Relaxed point defects in CeO2 (Fm-3m)

Each is one defect in a periodic cell, named by the atoms that it adds and removes. Nearby atoms may have rearranged, and its site needn't be the most stable one. Unless it was free, the lattice is the bulk crystal's, which may come from another functional.

La in place of one Ce atom (Ce19LaO40, charge +2, atomic moments summing to 0.9 μB), loosely relaxed in r2SCAN:
60
Lattice="-2.7188 5.4376 8.1563 8.1563 5.4376 2.7188 -8.1563 5.4376 -2.7188" pbc="T T T"
O -4.148 6.847 -1.338
Ce -2.695 2.704 -0.017
Ce -5.378 5.327 0.037
Ce 0.014 5.438 0.012
Ce -2.763 8.081 0.037
La -0.223 10.612 0.013
O 1.4 1.395 0.684
O -6.816 6.775 1.075
O -4.066 4.043 1.344
O -1.358 4.066 1.333
O 1.39 4.044 1.378
O 4.123 4.199 1.389
O -4.082 6.744 1.367
O 1.365 6.785 1.361
O -4.15 9.491 1.355
O 1.387 9.481 1.45
O -1.341 6.731 1.471
O -1.508 9.351 1.465
Ce -0.086 2.781 2.737
Ce -2.713 5.436 2.747
Ce 2.723 5.466 2.721
Ce -5.442 8.167 2.675
Ce -2.749 10.878 2.727
Ce 0.004 8.122 2.782
O -1.346 4.095 4.037
O -4.072 6.855 4.037
O -9.473 9.488 4.014
O 1.325 4.068 4.102
O 1.375 6.771 4.071
O 4.09 6.781 4.063
O 6.793 6.807 4.143
O 1.363 9.488 4.123
O -6.772 9.555 4.09
O -4.085 9.551 4.071
O -1.364 9.559 4.086
O -4.112 12.254 4.089
O -1.385 12.264 4.109
O -1.346 6.817 4.357
Ce 0.071 5.365 5.424
Ce 2.744 8.157 5.422
Ce -2.787 8.261 5.397
Ce -5.456 10.899 5.449
Ce -0.013 10.911 5.386
Ce -2.734 13.575 5.437
O -4.043 6.824 6.726
O 1.349 12.295 6.678
O 1.313 6.87 6.784
O -6.769 9.542 6.792
O -4.063 9.521 6.788
O -1.3 9.486 6.773
O 1.458 9.638 6.779
O 4.125 9.551 6.756
O -1.371 12.21 6.809
O -4.109 12.173 6.856
O -1.314 6.819 7.476
Ce 2.78 10.962 8.112
Ce -0.003 13.593 8.145
Ce 0.237 8.435 8.154
O 3.965 9.362 9.405
O 1.38 12.291 9.461

La in place of one Ce atom (Ce38LaO78, charge -1), relaxed in r2SCAN:
117
Lattice="-8.1563 5.4376 8.1563 -8.1563 -8.1563 5.4376 8.1563 5.4376 8.1563" pbc="T T T"
O -1.419 -1.415 1.414
Ce -2.723 0.002 2.72
O -4.079 -4.077 4.078
O -4.079 -1.358 4.079
O -1.36 -1.356 4.096
O -4.079 1.361 4.078
O -1.36 1.357 4.101
O 1.357 1.357 4.099
Ce -5.435 -5.436 5.438
Ce -2.718 -2.715 5.435
Ce -5.439 0.003 5.44
Ce 0 0 5.439
Ce -2.719 2.719 5.44
Ce 2.717 2.718 5.438
O -6.74 4.024 6.739
O -6.798 -4.06 6.796
O -4.078 -4.077 6.798
O -6.794 -1.359 6.797
O -4.079 -1.359 6.797
O -1.363 -1.358 6.798
O -6.797 1.342 6.798
O -4.08 1.36 6.798
O -1.361 1.36 6.808
O 1.36 1.36 6.809
O -4.058 4.079 6.799
O -1.353 4.076 6.797
O 1.352 4.076 6.796
O 4.056 4.08 6.798
O -6.741 -6.743 6.855
Ce -8.158 -5.437 8.156
Ce -5.44 -2.721 8.155
Ce -8.157 -0.002 8.156
Ce -2.718 -0.001 8.159
Ce -5.435 2.718 8.158
Ce -0.001 2.718 8.16
Ce 2.716 5.438 8.157
La 8.156 5.438 8.155
O -9.517 -4.083 9.515
O -6.798 -4.084 9.515
O -4.079 -4.078 9.515
O -9.519 -1.37 9.516
O -6.796 -1.37 9.516
O -4.079 -1.358 9.516
O -1.36 -1.36 9.498
O -9.515 1.338 9.512
O -6.801 1.339 9.514
O -4.078 1.36 9.516
O -1.36 1.359 9.522
O 1.36 1.359 9.521
O -4.057 4.082 9.517
O -1.353 4.079 9.518
O 1.352 4.078 9.519
O 4.057 4.081 9.515
O -6.741 4.022 9.571
Ce -8.157 -2.722 10.874
Ce -2.723 -2.72 10.872
Ce -10.876 -0.002 10.874
Ce -5.439 0 10.875
Ce 0.001 0 10.875
Ce -8.159 2.72 10.876
Ce -2.718 2.72 10.876
Ce 2.718 2.721 10.875
Ce -5.436 5.439 10.877
Ce -0.001 5.442 10.877
O -12.215 -1.36 12.236
O -9.509 -1.358 12.231
O -6.805 -1.358 12.232
O -4.1 -1.362 12.234
O -1.418 -1.302 12.179
O -9.518 1.36 12.229
O -6.798 1.361 12.228
O -4.079 1.36 12.234
O -1.357 1.381 12.237
O 1.358 1.382 12.238
O -4.078 4.079 12.234
O -1.362 4.09 12.234
O 1.361 4.09 12.234
O -4.079 6.797 12.235
O -1.36 6.803 12.235
O 1.36 6.803 12.235
O -6.798 4.08 12.252
Ce -10.874 -2.718 13.593
Ce -8.157 0.002 13.59
Ce -2.722 0.002 13.592
Ce -5.44 2.72 13.591
Ce -0.001 2.722 13.594
Ce -2.717 5.441 13.596
Ce 0.001 8.156 13.593
O -9.518 1.359 14.941
O -6.796 1.36 14.942
O -1.417 9.462 14.894
O -12.213 -1.359 14.953
O -9.51 -1.356 14.954
O -6.804 -1.356 14.953
O -4.099 -1.359 14.951
O -1.417 -1.305 15.01
O -4.078 1.36 14.952
O -1.36 1.378 14.952
O -6.794 4.078 14.953
O -4.079 4.079 14.953
O -1.363 4.079 14.953
O -4.079 6.797 14.952
O -1.359 6.78 14.955
Ce -10.874 0.002 16.312
Ce -5.439 0.002 16.31
Ce -8.158 2.719 16.31
Ce -2.718 2.717 16.31
Ce -5.439 5.436 16.316
Ce -2.723 8.155 16.312
O -6.798 1.363 17.649
O -9.514 1.363 17.651
O -4.079 1.36 17.672
O -6.797 4.077 17.654
O -4.078 4.078 17.671
O -4.078 6.798 17.673
Ce -5.434 2.719 19.03
O -6.739 4.136 20.336

La in place of one Ce atom (Ce38LaO78, charge +1), relaxed in r2SCAN:
117
Lattice="-8.1563 5.4376 8.1563 -8.1563 -8.1563 5.4376 8.1563 5.4376 8.1563" pbc="T T T"
O -1.499 -1.499 1.456
Ce -2.746 0.008 2.74
O 1.367 1.362 3.791
O -3.985 -3.987 4.054
O -4.066 -1.321 4.08
O -1.32 -1.325 4.106
O -4.073 1.377 4.083
O -1.346 1.386 4.125
O -6.754 -6.751 4.666
Ce -5.221 -5.221 5.427
Ce -2.645 -2.649 5.448
Ce -5.43 0.012 5.442
Ce 0.011 0.014 5.425
Ce -2.707 2.715 5.449
Ce 2.72 2.727 5.404
O -6.747 -6.753 6.168
O 1.363 1.362 6.685
O -6.768 4.026 6.734
O -6.74 -4.07 6.811
O -3.987 -3.985 6.813
O -6.785 -1.366 6.79
O -4.063 -1.312 6.799
O -1.332 -1.335 6.791
O -6.797 1.342 6.804
O -4.08 1.39 6.804
O -1.355 1.369 6.818
O -4.061 4.104 6.815
O -1.363 4.093 6.789
O 1.339 4.075 6.788
O 4.014 4.069 6.777
Ce -0.005 2.736 8.133
Ce -8.221 -5.375 8.152
Ce -5.439 -2.688 8.169
Ce -8.156 -0.009 8.155
Ce -2.719 0.014 8.153
Ce -5.447 2.713 8.165
O 1.331 1.359 9.449
O -9.518 -4.081 9.492
O -6.815 -4.075 9.524
O -4.085 -4.086 9.505
O -9.514 -1.384 9.514
O -6.79 -1.362 9.517
O -4.079 -1.352 9.516
O -1.356 -1.333 9.483
O -9.518 1.3 9.51
O -6.8 1.347 9.517
O -4.081 1.377 9.521
O -1.367 1.373 9.539
O -4.062 4.104 9.515
O -1.367 4.091 9.504
O 1.329 4.079 9.508
O 4.016 4.074 9.501
O -6.769 4.039 9.615
Ce 2.711 2.753 10.847
Ce -8.151 -2.712 10.88
Ce -2.746 -2.721 10.857
Ce -10.841 -0.007 10.855
Ce -5.434 0.007 10.882
Ce -0.067 0.059 10.872
Ce -8.144 2.694 10.902
Ce -2.711 2.727 10.877
Ce -5.367 5.375 10.886
Ce 0.001 5.436 10.868
O -6.802 -1.352 12.231
O -4.094 -1.365 12.234
O -12.22 -1.303 12.209
O -9.51 -1.349 12.237
O -1.408 -1.335 12.161
O -9.471 1.374 12.24
O -6.767 1.365 12.242
O -4.056 1.357 12.246
O -1.334 1.376 12.239
O 1.415 1.37 12.187
O -4.063 4.07 12.22
O -1.346 4.08 12.232
O 1.369 4.084 12.228
O -1.353 6.8 12.232
O 1.364 6.795 12.232
O -6.759 4.089 12.326
O -4.069 6.776 12.255
Ce -10.861 -2.69 13.596
Ce -5.45 -2.722 13.58
Ce -8.142 0.011 13.604
Ce -2.726 -0.014 13.591
Ce -5.425 2.711 13.621
Ce 0.027 2.73 13.587
Ce -2.705 5.431 13.605
Ce 0.004 8.126 13.577
O -4.095 -1.364 14.946
O -6.776 1.367 14.95
O -1.337 1.369 14.938
O -4.074 4.078 14.948
O -1.348 4.053 14.944
O -1.495 9.379 14.861
O -6.803 -1.357 14.955
O -12.223 -1.297 14.981
O -9.514 -1.349 14.955
O -1.405 -1.334 15.031
O -9.47 1.378 14.958
O -4.06 1.354 14.965
O -1.363 6.738 14.955
O -4.099 6.78 14.964
O -6.786 4.083 15.079
Ce -10.842 0.007 16.325
Ce -5.437 -0.004 16.305
Ce -8.151 2.717 16.347
Ce -2.718 2.728 16.304
Ce -5.44 5.43 16.336
Ce -2.784 8.098 16.302
La -0.201 10.672 16.316
O -9.501 1.374 17.648
O -6.773 1.363 17.645
O -4.078 4.055 17.649
O -4.072 1.361 17.698
O -4.105 6.772 17.673
O -6.795 4.081 17.961
Ce -5.374 2.653 19.038

La in place of one Ce atom (Ce19LaO40, charge +1), loosely relaxed in HSE06:
60
Lattice="-2.7188 5.4376 8.1563 8.1563 5.4376 2.7188 -8.1563 5.4376 -2.7188" pbc="T T T"
O -4.073 6.844 -1.335
Ce -2.709 2.701 -0.018
Ce -5.38 5.341 0.007
Ce 0.023 5.437 0.019
Ce -2.757 8.088 0.036
La -0.189 10.665 0.005
O 1.414 1.401 0.72
O -6.811 6.782 1.035
O -4.077 4.055 1.327
O -1.366 4.062 1.326
O 1.38 4.081 1.398
O 4.102 4.175 1.385
O -4.088 6.753 1.368
O 1.349 6.786 1.358
O -1.496 9.37 1.448
O -4.147 9.497 1.363
O -1.348 6.737 1.491
O 1.388 9.452 1.459
Ce -0.093 2.783 2.709
Ce -2.723 5.433 2.744
Ce 2.707 5.46 2.716
Ce -5.431 8.168 2.674
Ce -2.743 10.875 2.729
Ce 0.006 8.132 2.784
O -1.345 4.093 4.021
O -4.07 6.841 4.041
O -9.468 9.462 4
O 1.319 4.069 4.123
O 1.358 6.775 4.064
O 4.061 6.786 4.061
O -4.074 9.534 4.084
O -1.364 9.55 4.084
O 1.366 9.496 4.132
O -6.764 9.559 4.098
O -4.077 12.244 4.094
O -1.364 12.26 4.12
O 6.739 6.807 4.155
O -1.35 6.813 4.385
Ce -2.779 8.248 5.43
Ce 2.741 8.154 5.429
Ce -0.02 10.898 5.392
Ce -2.724 13.575 5.438
Ce 0.076 5.37 5.453
Ce -5.436 10.908 5.454
O -4.115 6.823 6.717
O 4.118 9.545 6.747
O 1.354 12.29 6.66
O 1.382 6.863 6.772
O -6.767 9.545 6.791
O -4.057 9.514 6.787
O -1.3 9.534 6.771
O 1.439 9.613 6.797
O -1.359 12.219 6.819
O -4.074 12.178 6.863
O -1.306 6.84 7.397
Ce 2.759 10.941 8.111
Ce -0.011 13.592 8.145
Ce 0.199 8.38 8.156
O 3.974 9.376 9.405
O 1.342 12.285 9.458

La in place of one Ce atom (Ce19LaO40, charge -1), loosely relaxed in HSE06:
60
Lattice="-2.7188 5.4376 8.1563 8.1563 5.4376 2.7188 -8.1563 5.4376 -2.7188" pbc="T T T"
O -6.732 6.857 -1.292
La -0.001 0 0
Ce -2.724 2.724 -0.004
Ce -5.435 5.437 0.01
Ce 0.002 5.438 0.001
Ce -2.724 8.152 -0.006
O -4.081 4.077 1.348
O -1.364 4.093 1.345
O -4.081 6.799 1.348
O -1.364 6.786 1.345
O 1.346 4.091 1.365
O 4.054 4.084 1.368
O -6.799 6.795 1.388
O 1.345 6.786 1.367
O 4.053 6.794 1.367
O -4.107 9.519 1.359
O -1.426 9.457 1.424
O 1.424 9.457 1.427
Ce -0.005 2.727 2.726
Ce -2.716 5.439 2.709
Ce 2.708 5.437 2.717
Ce -5.436 8.156 2.719
Ce -0.005 8.151 2.727
Ce -2.725 10.877 2.72
O -4.075 6.795 4.049
O -9.447 9.457 4.016
O -1.367 4.083 4.054
O 1.349 4.077 4.085
O -1.365 6.793 4.053
O 1.349 6.799 4.083
O 4.049 6.794 4.076
O 6.733 6.859 4.143
O -6.766 9.52 4.081
O -4.065 9.515 4.075
O -1.352 9.522 4.104
O 1.358 9.519 4.109
O -4.065 12.237 4.074
O -1.35 12.231 4.105
Ce 0.007 5.438 5.436
Ce -2.711 8.161 5.431
Ce 2.72 8.157 5.438
Ce -5.424 10.878 5.44
Ce -2.713 13.589 5.433
Ce -0.001 10.875 5.451
O -4.141 6.858 6.731
O -1.291 6.858 6.735
O 1.389 6.795 6.8
O -6.77 9.521 6.79
O -4.063 9.528 6.792
O -1.354 9.528 6.812
O 1.366 9.515 6.809
O 4.081 9.519 6.768
O -6.772 12.23 6.79
O -4.062 12.222 6.793
O -1.353 12.222 6.812
O 1.365 12.237 6.809
Ce 2.719 10.876 8.15
Ce 0.009 8.166 8.163
Ce 0.006 13.588 8.162
O 4.016 9.456 9.449

La in place of one Ce atom (Ce19LaO40, atomic moments summing to 0.9 μB), loosely relaxed in HSE06:
60
Lattice="-2.7188 5.4376 8.1563 8.1563 5.4376 2.7188 -8.1563 5.4376 -2.7188" pbc="T T T"
O -4.282 6.811 -1.35
O -6.511 6.822 -1.327
Ce -2.695 2.711 -0.009
Ce -0.037 5.454 0.005
Ce -2.734 8.196 0.039
Ce -5.436 5.326 0.093
O -1.376 4.114 1.346
O 1.328 4.084 1.341
O -1.36 6.813 1.345
O -4.081 4.032 1.376
O -6.809 6.775 1.38
O -4.071 6.764 1.363
O 1.346 6.769 1.367
O 4.05 6.803 1.366
O 1.412 9.433 1.441
O -4.114 9.495 1.351
O -1.434 9.479 1.408
Ce -0.006 2.759 2.746
Ce -2.71 5.438 2.718
Ce 2.714 5.439 2.703
Ce -5.442 8.141 2.714
Ce -0.007 8.136 2.722
Ce -2.701 10.882 2.721
O -1.359 4.083 4.049
O -1.36 6.794 4.045
O -9.43 9.47 4.012
O 1.343 4.066 4.078
O -4.086 6.795 4.055
O 1.375 6.781 4.085
O 4.112 6.767 4.075
O -6.76 9.519 4.078
O -4.072 9.516 4.066
O -1.352 9.53 4.088
O 1.354 9.49 4.122
O -4.057 12.219 4.074
O -1.357 12.25 4.111
O 6.851 6.877 4.152
Ce 0.009 5.443 5.435
Ce -2.718 8.167 5.417
Ce -5.428 10.821 5.4
La -10.838 10.868 5.422
Ce -0.024 10.903 5.435
Ce -2.739 13.597 5.439
Ce 2.74 8.125 5.452
O -4.138 6.844 6.741
O -1.301 6.887 6.711
O 1.403 6.806 6.805
O -6.754 9.52 6.81
O -4.052 9.515 6.779
O 1.367 9.539 6.789
O 4.082 9.511 6.79
O -1.358 9.567 6.785
O -4.24 12.215 6.792
O -1.435 12.245 6.818
O 1.331 12.247 6.806
Ce 0 8.259 8.06
Ce 2.724 10.882 8.159
Ce -0.005 13.581 8.168
O 1.351 9.539 9.507
O 4.042 9.46 9.476

La in place of one Ce atom (Ce19LaO40, charge +3), loosely relaxed in HSE06:
60
Lattice="-2.7188 5.4376 8.1563 8.1563 5.4376 2.7188 -8.1563 5.4376 -2.7188" pbc="T T T"
O -6.325 6.617 -2.061
O -4.238 6.853 -1.376
O -4.064 4.113 -1.345
Ce -2.67 2.715 -0.032
Ce -0.027 5.45 0.017
La -0.188 10.623 0.012
Ce -5.399 5.289 0.073
Ce -2.771 8.12 0.063
O -6.858 6.759 1.072
O -1.391 4.09 1.324
O -4.083 6.747 1.342
O -4.089 4.04 1.364
O 1.357 4.031 1.374
O 4.122 4.238 1.408
O 1.38 6.752 1.379
O -1.521 9.388 1.42
O -4.166 9.501 1.366
O -1.34 6.761 1.478
O 1.359 9.42 1.476
Ce -0.128 2.79 2.746
Ce -2.719 5.454 2.739
Ce 2.722 5.494 2.748
Ce -5.464 8.167 2.668
Ce -2.763 10.893 2.715
Ce 0.01 8.116 2.788
O -1.362 4.09 4.024
O -4.095 6.871 4.017
O -9.492 9.429 3.991
O 1.308 4.061 4.092
O 1.398 6.769 4.113
O 4.122 6.795 4.059
O 6.862 6.824 4.133
O -6.777 9.549 4.083
O 1.361 9.482 4.147
O -4.089 9.566 4.064
O -1.368 9.573 4.051
O -4.211 12.27 4.087
O -1.445 12.267 4.114
O -1.354 6.811 4.345
Ce -2.797 8.292 5.346
Ce 0.047 5.309 5.386
Ce 2.759 8.193 5.422
Ce -0.041 10.93 5.369
Ce -5.489 10.869 5.464
Ce -2.777 13.572 5.451
O -3.965 6.839 6.71
O 1.313 12.305 6.666
O 1.168 6.843 6.847
O -4.081 9.533 6.768
O -1.319 9.482 6.754
O 4.122 9.568 6.766
O 1.466 9.662 6.792
O -1.422 12.187 6.822
O -4.19 12.191 6.872
O -0.869 6.62 7.509
Ce 2.809 10.992 8.113
Ce -0.017 13.571 8.143
Ce 0.191 8.608 8.166
O 3.974 9.4 9.431
O 1.419 12.313 9.452

La in place of one Ce atom (Ce19LaO40, charge +2, atomic moments summing to 0.9 μB), loosely relaxed in HSE06:
60
Lattice="-2.7188 5.4376 8.1563 8.1563 5.4376 2.7188 -8.1563 5.4376 -2.7188" pbc="T T T"
O -4.14 6.857 -1.335
Ce -2.687 2.702 -0.025
Ce 0.017 5.429 0.018
Ce -2.771 8.065 0.045
La -0.238 10.597 0.013
Ce -5.371 5.304 0.065
O 1.41 1.403 0.668
O -6.825 6.769 1.051
O -4.069 4.038 1.344
O -1.36 4.056 1.331
O 1.395 4.042 1.381
O 4.125 4.206 1.383
O -4.084 6.733 1.372
O 1.366 6.781 1.358
O -4.162 9.484 1.351
O -1.339 6.723 1.491
O -1.518 9.345 1.455
O 1.386 9.474 1.464
Ce -0.111 2.784 2.747
Ce -2.712 5.429 2.747
Ce 2.722 5.468 2.713
Ce -5.444 8.171 2.668
Ce -2.754 10.881 2.72
Ce 0.009 8.119 2.786
O -1.34 4.092 4.032
O -4.071 6.863 4.029
O -9.468 9.485 4.008
O 1.312 4.067 4.108
O 1.377 6.762 4.063
O 4.085 6.776 4.06
O 1.367 9.478 4.142
O -6.767 9.566 4.09
O -4.084 9.552 4.067
O -1.368 9.568 4.075
O -4.111 12.254 4.096
O -1.389 12.269 4.118
O 6.784 6.802 4.15
O -1.341 6.821 4.376
Ce 0.089 5.357 5.413
Ce 2.747 8.147 5.433
Ce -2.797 8.282 5.37
Ce -0.025 10.911 5.386
Ce -2.741 13.571 5.444
Ce -5.464 10.909 5.46
O -4.05 6.825 6.715
O 1.347 12.304 6.658
O 1.318 6.882 6.778
O -4.059 9.517 6.775
O -1.288 9.488 6.768
O -6.767 9.551 6.802
O 1.465 9.644 6.794
O 4.131 9.557 6.753
O -1.375 12.209 6.816
O -4.11 12.167 6.87
O -1.307 6.831 7.494
Ce 2.79 10.975 8.103
Ce -0.003 13.596 8.142
Ce 0.265 8.464 8.154
O 3.965 9.357 9.402
O 1.38 12.299 9.452
